Relaxed structures: amorphous B45Si32P23 oxide

A learned potential made each cell by melting and quenching, and DFT then relaxed it at 0 K.

A cell of the glass, with its volume free (B16O66P8Si11), relaxed in r2SCAN+rVV10:
101
Lattice="11.0931 0 0 0 11.0931 0 0 0 11.0931" pbc="T T T"
Si 6.883 2.222 0.057
P 4.193 10.478 0.07
B 9.477 10.919 0.325
O 8.249 3.088 0.394
O 1.707 6.403 0.361
O 4.241 8.932 0.403
O 10.761 10.392 0.363
P 1.396 7.762 0.996
O 9.217 0.805 1.21
O 10.81 2.856 1.252
O 4.475 0.131 1.417
O 6.497 1.432 1.386
P 5.802 6.243 1.356
O 4.345 6.762 1.368
O 6.674 7.618 1.437
Si 9.256 2.402 1.455
O 1.882 4.06 1.564
B 3.983 8.153 1.574
O 6.63 10.119 1.731
O 0.071 7.763 1.825
O 2.516 8.183 1.919
B 5.779 0.411 2.025
P 0.986 3.07 2.133
O 10.018 5.48 2.099
O 1.557 1.605 2.334
O 6.17 5.256 2.353
P 6.288 8.817 2.398
O 4.807 8.646 2.749
P 10.411 6.686 2.789
O 8.812 2.668 2.968
B 2.508 1.38 3.33
O 5.726 0.577 3.434
O 9.238 7.493 3.393
O 9.187 9.877 3.531
O 0.468 3.386 3.59
O 7.183 8.592 3.63
B 8.579 8.691 3.59
O 3.255 2.435 3.73
O 2.543 0.164 3.922
O 0.373 6.541 3.918
B 10.262 10.523 4.086
B 6.343 1.518 4.192
O 10.154 0.767 4.294
Si 8.984 1.914 4.377
O 0.311 9.853 4.424
O 5.78 2.741 4.461
Si 4.262 3.174 4.744
O 3.985 4.777 4.666
O 7.575 1.293 4.798
Si 1.824 10.238 4.929
O 2.7 8.897 4.97
Si 0.176 3.274 5.183
O 9.68 2.999 5.391
B 4.467 5.762 5.468
Si 0.406 6.237 5.532
O 3.908 6.996 5.51
B 2.735 7.664 5.515
O 0.652 4.676 5.82
O 1.026 2.137 5.925
O 7.978 9.426 5.97
O 10.01 6.56 6.075
O 1.602 7.122 6.113
O 5.572 5.542 6.249
O 3.948 2.72 6.266
O 1.802 10.837 6.441
O 8.073 5.461 6.89
B 9.331 5.926 7.072
Si 1.441 1.154 7.15
P 8.324 9.769 7.333
B 3.242 2.965 7.389
O 9.659 10.555 7.444
Si 6.578 5.608 7.459
O 3.145 4.218 7.925
O 2.581 1.921 7.987
O 0.257 0.845 8.209
O 8.658 8.427 8.195
O 7.275 10.494 8.193
O 9.986 5.758 8.272
O 6.578 7.067 8.265
B 10.71 10.754 8.324
O 6.17 4.586 8.63
B 2.839 4.705 9.17
P 7.616 7.758 9.172
O 0.025 9.773 9.171
O 1.535 5.011 9.498
B 9.756 6.139 9.539
O 7.213 1.252 9.908
O 8.528 6.745 9.915
Si 7.074 10.686 9.872
O 3.857 4.971 10.022
O 6.929 8.753 10.019
Si 5.434 4.623 10.078
O 5.464 10.673 10.266
B 0.954 5.742 10.471
O 10.708 6.043 10.492
B 0.304 9.7 10.498
O 2.946 10.878 10.514
O 8.583 10.385 10.551
O 5.671 3.22 10.772
O 1.171 8.678 10.887
O 6.095 5.844 10.956

A cell of the glass, with its volume free (B16O66P8Si11), relaxed in r2SCAN+rVV10:
101
Lattice="11.2493 0 0 0 11.2493 0 0 0 11.2493" pbc="T T T"
O 7.098 7.438 0.133
O 9.909 0.247 0.177
O 2.053 2.305 0.155
P 3.785 5.657 0.214
O 2.915 6.901 0.17
P 8.593 7.877 0.275
O 3.47 9.587 0.353
B 5.797 7.247 0.46
O 8.504 9.345 0.842
O 9.405 6.961 1.058
O 5.026 8.001 1.227
Si 3.265 8.214 1.257
Si 9.618 10.447 1.377
B 2.219 2.136 1.49
O 3.676 5.071 1.673
O 1.764 8.69 1.698
O 3.521 2.281 1.939
O 10.924 9.706 1.89
B 0.522 8.671 2.197
O 1.184 1.902 2.324
O 8.956 0.017 2.607
O 3.365 7.296 2.786
B 4.098 1.818 3.048
P 3.848 5.891 3.047
O 0.091 7.687 3.05
O 5.414 2.22 3.288
O 5.359 5.742 3.275
O 10.598 3.081 3.642
O 10.024 5.516 3.599
O 8.674 7.963 3.565
Si 0.669 2.074 3.84
O 3.468 0.97 3.904
Si 10.06 7.166 3.853
B 7.464 8.485 3.94
O 3.053 5.147 4.061
O 6.357 7.71 4.109
O 7.276 9.84 4.087
Si 8.301 11.093 4.066
B 6.253 6.346 4.191
O 7.446 1.239 4.31
O 8.37 3.8 4.38
P 9.832 4.199 4.36
O 0.29 0.647 4.453
P 6.15 1.959 4.639
O 1.633 2.905 4.802
B 4.033 0.449 5.049
O 7.013 5.631 4.986
O 9.31 10.979 5.293
O 5.281 0.975 5.45
O 6.302 3.26 5.362
B 7.377 4.336 5.421
O 10.284 7.31 5.435
O 3.551 10.558 5.534
B 3.108 5.37 5.624
Si 10.875 11.146 5.748
O 10.318 4.328 5.811
B 2.483 2.962 5.867
O 1.968 6.174 5.933
O 0.205 9.638 5.921
O 4.354 6.032 5.95
O 3.81 8.317 6.035
O 3.145 4.068 6.2
B 4.123 9.605 6.328
O 2.857 1.809 6.562
B 4.46 7.221 6.574
Si 10.846 8.291 6.594
O 7.89 4.403 6.737
O 11.093 0.696 7.094
B 1.276 6.254 7.078
Si 9.337 3.893 7.156
O 4.988 9.939 7.334
O 9.358 2.315 7.391
O 0.642 7.412 7.443
O 9.596 8.668 7.539
O 5.238 7.373 7.703
B 3.37 1.964 7.825
B 10.612 1.771 7.905
O 0.355 2.91 7.861
O 1.252 5.188 7.957
O 4.578 1.378 8.138
Si 5.608 8.823 8.347
O 10.059 4.732 8.376
O 7.184 8.974 8.474
P 0.293 4.217 8.706
O 2.697 2.668 8.78
Si 8.743 9.082 8.814
O 10.475 1.372 9.326
O 9.063 10.592 9.283
P 5.064 1.058 9.613
O 6.464 0.714 9.744
O 4.896 8.96 9.803
O 0.261 10.301 9.849
P 10.375 11.22 9.927
O 9.053 8.039 10.048
O 0.645 4.139 10.122
O 4.044 11.199 10.056
Si 3.044 2.941 10.315
O 4.569 2.3 10.457
O 3.341 4.564 10.541
B 4.155 9.889 10.495
O 5.251 6.021 11.165

A cell of the glass, with its volume free (B16O66P8Si11), relaxed in r2SCAN+rVV10:
101
Lattice="11.3483 0 0 0 11.3483 0 0 0 11.3483" pbc="T T T"
O 4.729 8.928 0.043
Si 5.455 5.201 0.057
O 9.287 4.563 0.34
O 6.955 4.766 0.398
P 3.247 8.744 0.493
B 9.647 5.834 0.72
O 6.912 1.302 0.951
O 1.136 2.551 1.093
O 3.147 7.36 1.199
B 5.683 1.314 1.505
O 4.668 5.428 1.47
O 2.862 9.836 1.504
O 5.069 2.535 1.779
O 5.047 0.155 1.868
O 10.306 6.007 1.886
B 1.403 3.228 2.231
O 2.372 4.139 2.333
P 4.185 6.681 2.267
O 5.236 7.606 2.646
B 10.525 7.059 2.725
B 5.457 10.727 2.918
O 9.564 8.004 2.985
O 0.467 7.282 3.133
Si 2.964 9.987 3.175
O 3.188 6.182 3.31
O 6.747 10.786 3.331
O 0.659 2.879 3.425
Si 5.044 2.956 3.351
B 2.952 4.773 3.514
O 4.529 9.982 3.584
O 2.393 0.071 3.703
O 6.601 3.176 3.785
O 2.145 8.784 3.793
O 4.191 4.167 3.874
B 0.927 8.196 4.028
B 8.938 8.632 3.984
O 4.502 1.62 4.093
O 9.066 9.999 4.18
O 8.376 1.252 4.408
Si 7.879 11.046 4.416
O 9.743 5.591 4.55
O 1.975 4.631 4.672
Si 3.196 0.996 4.773
P 1.248 3.311 4.795
O 8.01 7.958 4.757
Si 7.515 2.531 4.914
O 0.161 8.522 5.114
O 2.184 2.186 5.265
O 8.474 3.635 5.585
P 9.004 5.106 5.704
O 0.154 3.417 5.85
O 7.186 10.872 5.921
O 3.758 0.275 6.061
O 6.479 1.922 6.068
O 7.722 5.915 6.116
P 7.518 7.531 6.169
B 0.437 9.253 6.255
O 1.684 9.805 6.44
O 6.15 7.861 6.491
P 6.791 0.649 6.916
O 9.851 5.035 7.023
O 8.649 7.931 7.141
O 10.8 9.418 7.159
B 4.223 11.12 7.212
Si 11.139 4.076 7.328
O 5.524 0.178 7.641
B 2.389 9.541 7.584
O 0.614 0.895 7.673
O 7.928 1.075 7.795
O 1.023 4.899 7.923
Si 9.527 8.991 8.048
O 3.511 10.279 7.964
O 10.626 2.932 8.333
O 2.008 8.463 8.3
O 8.657 10.255 8.398
P 11.162 1.477 8.749
B 8.589 0.2 8.937
O 4.176 8.015 9.149
O 9.913 0.77 9.252
B 2.728 7.868 9.35
O 10.008 8.186 9.337
Si 1.193 5.508 9.456
O 2.41 6.512 9.607
O 6.608 8.664 9.667
O 11.119 6.153 9.817
O 7.704 0.368 10.025
O 0.645 1.74 10.055
B 10.174 7.098 10.111
P 5.364 8.077 10.096
O 5.484 1.908 10.259
O 1.439 4.246 10.43
B 4.438 2.762 10.503
O 4.64 4.125 10.539
O 7.973 2.965 10.551
Si 7.049 1.635 10.711
O 3.171 2.253 10.657
O 5.492 6.634 10.677
O 2.337 8.731 10.655
Si 1.63 2.727 10.893
O 9.419 6.907 11.23
B 8.073 4.092 11.311

A cell of the glass, with its volume free (B14O63P8Si11), relaxed in r2SCAN+rVV10:
96
Lattice="10.9468 0 0 0 10.9468 0 0 0 10.9468" pbc="T T T"
O 4.204 5.223 0.261
P 3.445 6.454 0.365
B 9.823 6.747 0.38
Si 4.235 9.363 0.455
O 4.342 7.725 0.554
O 8.817 9.965 0.663
O 6.916 4.979 0.91
O 5.564 9.963 1.145
O 2.924 9.95 1.22
O 8.836 1.507 1.55
O 9.665 6.155 1.602
O 2.437 6.581 1.572
P 6.785 4.609 2.388
O 6.55 1.038 2.514
O 7.556 3.277 2.605
P 7.884 1.742 2.746
Si 5.786 10.491 2.667
O 5.384 4.441 2.808
Si 2.865 10.106 2.854
Si 8.912 6.585 2.973
O 8.546 8.099 3.038
Si 2.77 7.019 3.115
O 1.659 2.147 3.181
O 7.567 5.636 3.181
O 4.293 10.801 3.273
O 2.854 8.578 3.361
O 1.52 10.776 3.429
O 3.155 4.272 3.482
O 4.137 6.375 3.614
O 6.634 9.533 3.553
B 0.974 1.061 3.711
B 4.352 4.97 3.788
O 1.342 6.576 3.824
O 8.491 1.511 4.06
O 9.905 5.967 4.15
B 7.784 8.798 4.097
Si 2.107 3.32 4.172
O 10.859 1.274 4.495
O 0.727 4.25 4.47
P 0.384 5.718 4.617
O 8.68 9.716 4.732
O 7.255 7.749 4.983
O 4.948 4.699 5.107
B 9.674 1.481 5.222
O 2.662 2.707 5.541
O 9.538 2.835 5.849
O 3.606 9.566 5.914
B 8.917 10.194 5.952
O 0.405 6.094 6.101
O 9.348 0.511 6.17
O 4.934 6.963 6.208
O 1.882 7.947 6.163
Si 6.354 7.828 6.277
B 4.818 10.135 6.281
P 4.572 5.451 6.404
O 4.925 0.543 6.455
O 5.884 9.343 6.598
B 2.818 8.795 6.711
O 8.262 4.72 6.833
O 3.164 5.295 6.817
B 1.114 7.062 6.845
B 2.575 2.896 6.894
O 8.744 9.384 7.08
P 8.971 3.332 7.193
O 1.314 3.048 7.4
O 5.638 4.923 7.439
O 7.151 7.059 7.482
O 3.692 2.644 7.656
Si 4.385 1.21 7.841
Si 7.149 5.481 7.768
O 8.036 2.505 7.971
O 10.156 3.849 8.091
O 2.941 8.83 8.074
B 0.589 3.825 8.216
O 0.83 7.077 8.157
O 3.187 0.224 8.34
B 8.786 9.353 8.394
B 3.397 9.902 8.781
O 5.6 1.137 8.905
O 1.155 4.653 9.144
O 7.481 5.254 9.334
O 7.697 9.238 9.314
O 9.898 9.261 9.274
Si 1.098 6.218 9.489
B 6.417 1.808 9.72
O 4.173 9.707 9.865
O 6.112 3.091 10.113
O 2.512 6.758 10.096
O 10.087 1.345 10.291
O 7.493 1.162 10.363
Si 7.243 4.164 10.467
P 8.808 9.089 10.458
O 10.913 6.5 10.589
P 8.842 1.771 10.877
O 8.606 3.337 10.853
O 8.812 7.569 10.857

A cell of the glass, with its volume free (B16O66P8Si11), relaxed in r2SCAN+rVV10:
101
Lattice="10.7702 0 0 0 10.7702 0 0 0 10.7702" pbc="T T T"
O 4.692 1.553 0.006
O 5.92 10.187 0.419
O 2.739 6.295 0.623
Si 6.364 4.704 0.728
O 10.24 1.898 0.85
O 2.104 8.559 0.767
O 9.129 10.612 0.818
B 10.26 0.517 0.86
Si 3.313 1.566 0.875
O 0.724 10.628 0.929
B 8.902 9.224 1.05
O 3.11 10.769 1.287
B 2.442 7.324 1.425
P 1.89 9.87 1.545
O 5 4.393 1.572
O 7.616 9.021 1.68
O 7.486 5.113 1.91
P 6.356 9.87 1.943
B 10.188 2.588 1.997
O 9.68 3.919 2.015
O 9.909 8.63 1.988
O 3.446 2.426 2.211
O 6.761 0.513 2.466
O 7.682 2.669 2.574
P 8.28 4.052 2.668
O 5.303 9.172 2.661
O 2.425 7.264 2.758
Si 4.365 3.622 2.852
O 1.746 9.611 3.023
O 10.549 2.018 3.17
P 9.906 8.467 3.506
Si 6.662 1.692 3.674
O 5.561 2.963 3.714
B 1.862 8.194 3.692
O 3.386 4.542 3.776
O 8.707 7.591 3.911
O 0.42 7.79 3.907
O 0.816 3.873 4.115
O 8.422 4.497 4.123
O 9.698 9.856 4.183
B 10.722 2.843 4.288
O 5.572 0.712 4.566
O 7.819 1.692 4.831
Si 2.175 4.315 4.841
O 2.528 8.285 4.91
O 7.178 6.276 5.102
B 7.977 7.373 5.076
B 7.618 5.001 5.171
B 9.024 1.586 5.417
O 9.994 2.588 5.389
O 3.54 10.588 5.547
B 9.831 10.058 5.603
O 2.585 3.052 5.767
O 1.801 5.574 5.826
O 10.045 6.089 5.843
P 4.915 0.414 5.877
O 9.386 0.454 6.096
O 7.884 8.268 6.082
O 7.247 4.223 6.198
Si 2.92 9.176 6.172
O 10.369 9.083 6.313
P 0.535 6.134 6.593
O 4.636 1.684 6.706
O 5.76 10.287 6.732
O 4.649 4.225 6.844
Si 3.663 2.963 6.954
O 4.104 8.538 7.067
O 1.731 9.687 7.137
O 1.028 7.445 7.212
B 0.591 8.877 7.309
Si 6.163 4.407 7.421
B 7.835 8.233 7.449
O 0.419 5.202 7.879
O 6.154 5.896 8.085
Si 5.275 9.141 8.069
O 8.865 7.577 8.161
O 6.901 8.813 8.187
O 2.88 2.8 8.343
O 6.442 3.228 8.443
O 10.758 9.084 8.73
O 0.264 2.677 9.02
O 4.889 10.516 9.039
B 10.533 5.494 9.067
O 8.655 2.552 9.151
B 9.786 3.228 9.275
O 4.939 7.998 9.285
P 9.805 8.046 9.304
Si 5.276 6.448 9.362
B 7.271 2.73 9.495
Si 1.763 3.039 9.479
O 3.904 5.545 9.454
O 6.862 1.225 9.708
O 9.762 4.575 9.657
O 10.592 6.759 9.661
P 5.636 0.503 10.134
O 1.868 4.54 10.114
B 2.849 5.488 10.309
O 9.027 8.489 10.518
O 2.136 2.038 10.701
O 6.995 3.47 10.722
O 6.144 6.067 10.686

A cell of the glass, with its volume free (B16O66P8Si11), relaxed in r2SCAN+rVV10:
101
Lattice="10.8332 0 0 0 10.8332 0 0 0 10.8332" pbc="T T T"
Si 1.137 9.354 0.023
Si 6.866 5.94 0.171
O 8.283 0.331 0.271
O 4.169 7.927 0.34
O 5.931 4.666 0.603
O 0.843 10.803 0.567
O 0.676 2.345 0.746
O 7.206 2.671 0.819
B 6.031 3.342 0.866
O 4.84 2.626 1.123
O 2.768 1.275 1.179
O 1.758 8.422 1.201
B 1.192 1.122 1.334
O 2.861 6.025 1.275
O 4.834 0.068 1.41
Si 7.923 1.383 1.478
P 2.063 4.724 1.453
O 7.003 6.844 1.512
Si 3.114 7.614 1.509
O 0.571 5.212 1.66
P 4.124 1.421 1.753
O 6.319 9.1 1.754
B 6.044 10.41 1.928
B 7.044 8.029 2.174
O 9.198 1.775 2.3
O 6.92 0.505 2.393
O 2.567 3.859 2.508
O 0.867 1.09 2.72
O 3.784 7.924 2.907
O 9.236 5.767 3.033
Si 10.682 5.028 3.103
O 4.163 1.641 3.291
Si 10.456 1.925 3.294
O 7.824 8.085 3.32
O 10.609 3.514 3.585
O 6.996 3.63 3.722
Si 8.473 6.783 4.033
O 4.918 10.394 4.08
O 0.691 5.914 4.187
B 3.733 7.859 4.306
B 4.485 0.817 4.355
O 5.042 4.934 4.579
O 10.112 1.264 4.733
P 6.557 4.56 4.75
O 7.282 5.953 4.781
O 3.243 6.561 4.784
O 2.616 8.887 4.753
O 7.77 0.793 4.991
O 4.947 8.209 4.985
B 5.423 9.462 5
O 9.537 7.26 5.197
B 9.083 0.634 5.307
O 2.773 4.153 5.437
P 3.718 5.253 5.388
Si 0.116 6.53 5.54
O 4.42 1.269 5.629
O 0.661 9.907 5.857
O 6.351 9.885 5.898
B 6.955 0.288 5.976
P 1.817 8.903 6.017
O 6.646 4.123 6.25
O 1.182 7.514 6.294
O 9.282 10.553 6.334
O 10.752 5.364 6.633
B 10.366 9.883 6.718
O 8.902 3.715 6.755
B 3.926 1.328 6.898
O 4.237 5.65 6.867
O 6.796 1.048 7.084
O 2.653 1.786 7.064
B 7.704 4.4 7.106
O 2.657 9.316 7.221
O 0.365 3.058 7.345
P 10.196 4.199 7.457
O 10.446 9.118 7.816
O 4.624 0.905 8.015
Si 1.878 2.841 7.968
B 5.983 0.79 8.139
O 2.473 4.361 8.076
O 7.68 5.28 8.085
P 3.927 4.904 8.252
O 4.902 3.883 8.616
B 3.027 9.082 8.573
O 9.181 7.025 8.741
O 4.284 8.563 8.689
O 9.038 1.079 8.809
O 9.925 4.681 8.858
B 8.717 5.7 9.067
Si 9.613 8.51 9.084
O 3.717 6.103 9.219
O 6.567 0.429 9.343
O 8.301 9.493 9.32
O 1.671 2.261 9.437
P 8.145 0.208 9.561
O 2.164 9.352 9.557
Si 4.627 7.38 9.751
O 6.13 6.859 9.862
O 8.287 5.529 10.406
O 10.601 8.64 10.35
B 1.428 2.891 10.622
O 2.043 4.132 10.827
